Relaxed point defects in Ca3SnO (Pm-3m)

Each is one defect in a periodic cell, named by the atoms that it adds and removes. Nearby atoms may have rearranged, and its site needn't be the most stable one. Unless it was free, the lattice is the bulk crystal's, which may come from another functional.

As in place of one O atom (AsCa60O19Sn20, charge -1), relaxed in r2SCAN:
100
Lattice="4.8169 9.6338 9.6338 9.6338 -4.8169 9.6338 4.8169 9.6338 -9.6338" pbc="T T T"
Ca 7.227 7.196 -4.798
Ca 7.224 12.041 -4.609
Ca 7.223 4.823 -2.399
Ca 4.816 7.225 -2.407
O 7.235 7.229 -2.409
Ca 9.64 7.227 -2.418
Ca 7.228 9.617 -2.376
Ca 9.651 12.044 -2.377
O 7.225 12.042 -2.306
Ca 2.409 2.408 -0.206
Sn 9.633 4.817 -0.004
Sn 4.848 4.854 -0.034
Ca 7.224 7.221 -0.006
Ca 12.011 7.222 -0.019
Sn 9.624 9.634 0.009
Ca 7.225 12.042 0.022
Sn 9.631 14.44 0.009
Ca 2.405 -0.208 2.407
As 2.407 2.407 2.409
Ca 5.023 2.406 2.409
O 7.329 2.409 2.409
Ca 9.654 2.397 2.409
O 12.043 2.4 2.409
Ca 7.254 4.833 2.409
Ca 12.012 4.801 2.409
O 7.223 7.234 2.409
Ca 9.612 7.236 2.409
O 11.938 7.224 2.409
Ca 14.242 7.227 2.407
Ca 4.834 7.258 2.41
Ca 7.231 9.635 2.408
Ca 12.009 9.652 2.409
O 7.225 12.042 2.409
Ca 9.633 12.048 2.409
O 12.033 12.04 2.409
Ca 12.031 14.43 2.408
Ca 9.615 16.826 2.408
O 12.042 16.754 2.409
Sn 9.641 0 4.81
Ca 7.255 2.412 4.837
Ca 12.042 2.413 4.825
Sn 9.634 4.817 4.821
Ca 7.225 7.221 4.825
Ca 12.012 7.221 4.837
Sn 9.626 9.633 4.81
Ca 7.225 12.043 4.797
Ca 12.048 12.042 4.825
Sn 9.632 14.443 4.808
Sn 14.449 14.451 4.822
Sn 4.856 -0.031 4.854
Sn 14.418 4.779 4.853
Sn 4.846 4.854 4.853
Sn 14.411 9.665 4.854
O 7.225 12.042 7.125
O 7.228 -2.419 7.228
Ca 9.616 -2.411 7.195
Ca 7.225 0 7.227
Ca 12.038 0.017 7.195
O 7.221 2.419 7.225
Ca 9.627 2.407 7.237
O 12.031 2.405 7.228
Ca 7.224 4.823 7.218
Ca 12.042 4.81 7.218
Ca 4.816 7.225 7.226
O 7.235 7.229 7.227
Ca 9.64 7.227 7.237
O 12.045 7.214 7.225
Ca 7.228 9.616 7.195
Ca 12.042 9.633 7.227
Ca 9.651 12.045 7.194
Ca 14.444 12.041 7.216
O 16.847 12.039 7.225
O 12.039 12.053 7.228
Ca 16.859 14.444 7.235
Ca 14.433 7.222 7.258
Ca 16.855 9.651 7.256
Sn 9.594 0.031 9.599
Ca 7.231 2.406 9.627
Ca 12.04 2.438 9.616
Sn 9.634 4.817 9.628
Sn 14.449 4.827 9.644
Ca 7.227 7.195 9.616
Ca 12.035 7.226 9.628
Sn 9.673 9.602 9.6
Sn 14.459 9.634 9.642
Ca 12.072 12.046 9.616
Ca 16.858 12.047 9.627
Sn 19.236 14.413 9.6
Ca 12.044 0.206 12.042
Ca 9.617 2.437 12.042
O 12.04 2.513 12.043
Ca 12.051 4.838 12.043
Ca 9.65 7.197 12.043
O 12.05 7.227 12.043
Ca 14.451 7.22 12.042
Ca 12.075 9.616 12.043
Ca 16.852 9.632 12.043
Sn 14.451 4.826 14.443
Ca 12.039 2.438 14.47
Ca 12.035 7.227 14.459
